Relaxed point defects in YSc3S8Ag4 (P3m1)

Each is one defect in a periodic cell, named by the atoms that it adds and removes. Nearby atoms may have rearranged, and its site needn't be the most stable one. Unless it was free, the lattice is the bulk crystal's, which may come from another functional.

Sc in place of one Ag atom (Ag11S24Sc10Y3, charge +1, atomic moments summing to 0.7 μB), loosely relaxed in r2SCAN:
48
Lattice="7.6958 0 -6.7108 -3.8479 6.6647 -6.7108 3.8479 6.6647 6.7108" pbc="T T T"
Ag 5.68 5.472 -9.688
Ag 1.909 5.582 -9.682
Ag 3.759 8.871 -9.713
S 5.863 7.789 -8.356
S 3.821 4.377 -8.277
S 1.861 7.817 -8.277
Sc 5.768 3.335 -6.786
Sc 0.003 6.629 -6.796
Y 3.85 6.691 -6.773
Sc 5.776 10.005 -6.79
Sc 7.699 6.617 -6.684
S 3.85 2.214 -5.512
S 7.699 8.877 -5.495
S 7.697 2.309 -5.435
S -1.84 5.522 -5.403
S 1.844 5.513 -5.42
S 5.842 5.495 -5.411
S -0.009 8.881 -5.404
S 3.846 8.998 -5.401
S 5.671 12.164 -5.407
Ag 3.857 2.24 -3.104
Ag 7.69 8.897 -3.082
Ag 0.023 2.237 -2.964
Ag 1.972 5.471 -2.989
Ag 5.757 5.55 -2.971
Ag 9.586 5.635 -2.975
Ag 3.909 8.883 -2.973
Ag 2.006 12.316 -2.993
Sc -0.024 8.905 -2.902
S 0.041 11.027 -1.655
S 1.991 1.16 -1.555
S 3.852 4.371 -1.56
S 1.817 7.829 -1.635
S 5.819 7.8 -1.574
S 9.573 7.812 -1.587
S 7.699 4.43 -1.546
S -0.005 4.464 -1.527
S 3.832 11.105 -1.511
Sc 1.885 3.341 -0.1
Sc 5.81 3.336 -0.066
Sc 7.715 6.646 -0.075
Y 3.864 6.651 -0.054
Sc 5.773 10.004 -0.066
Sc 1.967 10.03 0.02
S 1.856 5.485 1.304
S 5.863 5.504 1.288
S 3.857 8.972 1.303
Y 3.826 6.639 6.648
